Relaxed surfaces of CdCa2O3 (Fddd)

Miller indices refer to the conventional cell with roughly a = 6.7 Å, b = 9.5 Å, c = 20.2 Å. A slab's termination, or an adsorbate's site, needn't be the most stable one. Unless it was free, the lattice is the bulk crystal's, which may come from another functional.

A (010) slab (24 Ca, 12 Cd and 36 O atoms), relaxed in r2SCAN:
72
Lattice="6.7166 0 0 -3.3583 10.118 0 0 0 26.9379" pbc="T T F"
O 2.524 0.835 7.537
Ca 4.191 2.482 7.546
Ca 0.847 2.577 7.546
O 2.513 4.224 7.537
Ca 4.187 5.886 7.496
O -0.829 7.59 7.546
O 2.508 7.587 7.546
Ca -2.508 9.291 7.496
O 5.89 0.846 7.55
O -0.853 4.213 7.55
Cd 0.83 5.921 7.6
Cd 0.849 9.256 7.6
O 4.21 5.918 9.848
O -2.531 9.259 9.848
Cd 2.515 0.843 9.891
Ca 5.883 0.812 9.89
O 0.816 2.532 9.875
O 4.221 2.527 9.875
Ca -0.846 4.247 9.89
Cd 2.522 4.216 9.891
Ca -0.844 7.622 9.908
Ca 2.523 7.555 9.908
O 0.825 5.917 9.952
O 0.855 9.26 9.952
O 5.872 0.85 12.265
O 2.525 0.852 12.281
Ca 0.838 2.5 12.265
Ca 4.199 2.559 12.265
O -0.835 4.209 12.265
O 2.512 4.207 12.281
Ca 0.836 5.881 12.286
Cd 4.199 5.91 12.281
O -0.829 7.591 12.292
O 2.508 7.586 12.292
Cd -2.52 9.267 12.281
Ca 0.843 9.296 12.286
O 0.85 2.532 14.646
O 4.188 2.527 14.646
Ca 2.515 0.822 14.652
Cd 5.878 0.851 14.657
Cd -0.841 4.208 14.657
Ca 2.522 4.237 14.652
O 0.846 5.911 14.657
O 4.193 5.909 14.673
Ca -0.841 7.559 14.673
Ca 2.52 7.618 14.673
O -2.514 9.268 14.673
O 0.833 9.266 14.657
O 2.504 0.858 16.986
Ca 4.202 2.496 17.03
Ca 0.835 2.563 17.03
O 2.534 4.201 16.986
Cd 0.836 5.902 17.047
Ca 4.204 5.871 17.048
Ca -2.525 9.306 17.048
Cd 0.843 9.275 17.047
O 5.889 0.859 17.09
O -0.851 4.2 17.09
O -0.863 7.591 17.062
O 2.542 7.586 17.062
Cd 2.509 0.862 19.338
Cd 2.528 4.197 19.338
Ca 5.866 0.827 19.442
O 0.851 2.531 19.392
O 4.187 2.528 19.392
Ca -0.829 4.232 19.442
O 0.845 5.894 19.401
O 4.211 5.905 19.388
Ca 2.512 7.541 19.392
Ca -0.832 7.636 19.392
O -2.532 9.272 19.388
O 0.834 9.283 19.401

A (103) slab (40 Ca, 20 Cd and 60 O atoms), relaxed in r2SCAN:
120
Lattice="9.5156 0 0 0 14.2785 0 0 0 24.5859" pbc="T T F"
O 3.564 1.243 7.548
Ca 3.535 3.591 7.531
Ca 1.175 6.021 7.542
Ca 5.948 5.989 7.503
O 8.32 6.003 7.541
O 1.194 8.382 7.548
Ca 1.223 10.73 7.531
O 5.954 13.142 7.541
Ca 8.325 13.128 7.503
Ca 3.583 13.16 7.542
Cd 1.175 1.232 7.607
Ca 5.962 1.268 7.556
O 8.333 1.253 7.563
O 1.168 3.603 7.563
O 5.931 3.622 7.563
Cd 8.329 3.621 7.616
O 3.561 5.993 7.558
Cd 3.583 8.371 7.607
O 5.94 8.393 7.563
Ca 8.311 8.407 7.556
O 3.59 10.742 7.563
Cd 5.945 10.76 7.616
O 8.342 10.761 7.563
O 1.197 13.132 7.558
Ca 8.328 1.233 9.912
Cd 3.568 1.255 9.905
O 5.965 1.272 9.881
Ca 1.184 3.606 9.907
O 3.56 3.647 9.865
Ca 5.943 3.663 9.924
O 1.2 5.99 9.883
Ca 3.567 6.026 9.913
O 5.931 6.017 9.859
Cd 8.322 6.004 9.894
Cd 1.19 8.395 9.905
Ca 5.946 8.372 9.912
O 8.309 8.411 9.881
Ca 3.573 10.745 9.907
O 1.198 10.787 9.865
Ca 8.33 10.802 9.924
O 3.558 13.129 9.883
Cd 5.951 13.143 9.894
Ca 1.191 13.165 9.913
O 8.342 13.156 9.859
O 1.172 1.248 9.971
O 8.323 3.611 9.974
O 3.586 8.387 9.971
O 5.95 10.75 9.974
Ca 5.945 1.244 12.257
Ca 1.187 1.278 12.329
O 3.568 1.254 12.29
O 8.325 1.268 12.296
O 1.184 3.641 12.296
Cd 3.569 3.636 12.287
O 5.948 3.64 12.295
Ca 8.323 3.655 12.324
Ca 1.192 6.006 12.262
O 3.567 6.021 12.29
Cd 5.947 6.025 12.299
O 8.332 6.02 12.29
O 1.19 8.394 12.29
Ca 3.571 8.418 12.329
O 5.948 8.407 12.296
Ca 8.329 8.383 12.257
Cd 1.189 10.775 12.287
O 3.574 10.78 12.296
Ca 5.95 10.795 12.324
O 8.325 10.779 12.295
Ca 3.565 13.145 12.262
O 1.191 13.161 12.29
O 5.942 13.16 12.29
Cd 8.326 13.164 12.299
O 5.93 1.274 14.615
O 1.193 6.051 14.612
O 8.343 8.414 14.615
O 3.565 13.19 14.612
O 1.207 1.25 14.705
Ca 3.57 1.289 14.674
Cd 8.326 1.267 14.681
O 3.584 3.644 14.727
Ca 5.949 3.636 14.673
Cd 1.194 3.657 14.692
O 8.316 3.672 14.703
Ca 3.572 5.999 14.662
O 5.956 6.014 14.721
Ca 8.331 6.056 14.679
Ca 1.188 8.428 14.674
O 3.551 8.389 14.705
Cd 5.948 8.406 14.681
O 1.174 10.783 14.727
Cd 3.564 10.797 14.692
O 5.958 10.811 14.703
Ca 8.325 10.775 14.673
Ca 1.185 13.138 14.662
Ca 5.942 13.195 14.679
O 8.317 13.153 14.721
Ca 1.204 1.254 17.03
O 3.575 1.269 17.023
Cd 5.933 1.29 16.979
O 8.322 1.279 17.038
Ca 8.341 3.64 17.043
O 1.196 3.659 17.044
O 5.954 3.668 17.028
Cd 1.187 6.04 16.97
O 3.584 6.04 17.023
O 8.348 6.059 17.023
O 1.183 8.408 17.023
Ca 3.553 8.393 17.03
O 5.952 8.418 17.038
Cd 8.341 8.429 16.979
O 3.562 10.798 17.044
Ca 5.933 10.78 17.043
O 8.319 10.807 17.028
O 1.174 13.179 17.023
Cd 3.571 13.18 16.97
O 5.926 13.198 17.023
Ca 3.567 3.673 17.083
Ca 5.981 6.07 17.055
Ca 1.19 10.812 17.083
Ca 8.293 13.209 17.055

A (102) slab (32 Ca, 16 Cd and 48 O atoms), relaxed in r2SCAN with the first 40 atoms held:
96
Lattice="9.5156 0 0 4.7578 12.1444 0 0 0 25.7765" pbc="T T F"
Cd 3.568 3.969 10.782
O 5.959 3.963 10.791
Ca 8.326 3.996 10.8
O 10.693 3.976 10.773
Ca 5.947 1.615 11.235
O 8.326 1.655 11.236
O 3.568 1.632 11.271
Ca 1.189 1.671 11.272
Ca 8.326 11.435 11.707
O 5.959 11.467 11.715
O 10.693 11.455 11.734
Cd 13.084 11.461 11.725
Cd 5.947 9.113 12.181
O 8.338 9.119 12.172
Ca 10.705 9.139 12.199
O 13.072 9.107 12.19
Ca 3.568 6.759 12.634
O 10.705 6.798 12.635
O 5.947 6.775 12.67
Ca 8.326 6.814 12.671
Ca 5.947 4.434 13.106
O 3.58 4.454 13.133
O 8.314 4.467 13.114
Cd 10.705 4.46 13.124
O 1.201 2.106 13.589
Ca 3.568 2.139 13.598
O 5.936 2.118 13.571
Cd 8.326 2.112 13.58
Ca 5.947 11.902 14.033
O 8.326 11.942 14.034
O 13.084 11.919 14.069
Ca 10.705 11.958 14.07
O 5.936 9.598 14.532
Cd 8.326 9.604 14.522
O 10.717 9.61 14.513
Ca 13.084 9.577 14.505
O 8.314 7.249 14.988
O 3.58 7.262 14.97
Ca 5.947 7.282 14.997
Cd 10.705 7.255 14.979
Ca 5.987 7.839 7.478
O 8.442 7.821 7.518
O 3.507 7.902 7.526
Cd 10.737 7.852 7.58
Ca 3.548 5.713 8.048
O 5.91 5.73 8.025
Cd 8.364 5.685 8.081
O 10.743 5.66 8.088
O 3.571 3.399 8.484
Ca 10.718 3.413 8.459
Ca 5.933 3.461 8.481
O 8.312 3.462 8.499
Ca 8.3 1.139 8.933
O 5.957 1.155 8.943
O 1.142 1.164 8.969
Cd 3.574 1.164 8.985
Cd 10.703 11.047 9.442
O 13.083 11.044 9.441
Ca 5.951 11.069 9.427
O 8.329 11.058 9.413
O 5.967 8.707 9.575
Ca 3.563 8.731 9.694
Ca 8.351 8.685 9.681
O 10.705 8.696 9.798
O 3.569 6.312 10.31
Cd 5.952 6.312 10.333
Ca 10.706 6.283 10.34
O 8.33 6.329 10.378
O 5.949 4.948 15.383
Ca 8.336 4.891 15.424
Ca 3.574 4.955 15.439
O 10.72 4.923 15.459
Ca 1.2 2.523 16.095
Cd 5.955 2.545 16.096
O 3.573 2.551 16.081
O 8.342 2.566 16.133
O 1.168 0.181 16.327
Cd 3.564 0.182 16.303
Ca 8.315 0.217 16.345
O 5.947 0.21 16.357
O 8.321 10.078 16.836
Ca 10.694 10.062 16.831
O 13.089 10.07 16.814
Ca 5.955 10.082 16.862
Cd 3.565 7.784 17.238
O 5.959 7.763 17.291
Ca 8.335 7.759 17.269
O 10.701 7.811 17.28
O 3.563 5.525 17.721
Cd 5.951 5.527 17.679
O 8.388 5.514 17.709
Ca 10.743 5.541 17.741
O 10.733 3.353 18.243
Ca 3.609 3.344 18.27
O 5.961 3.394 18.256
Ca 8.322 3.395 18.298
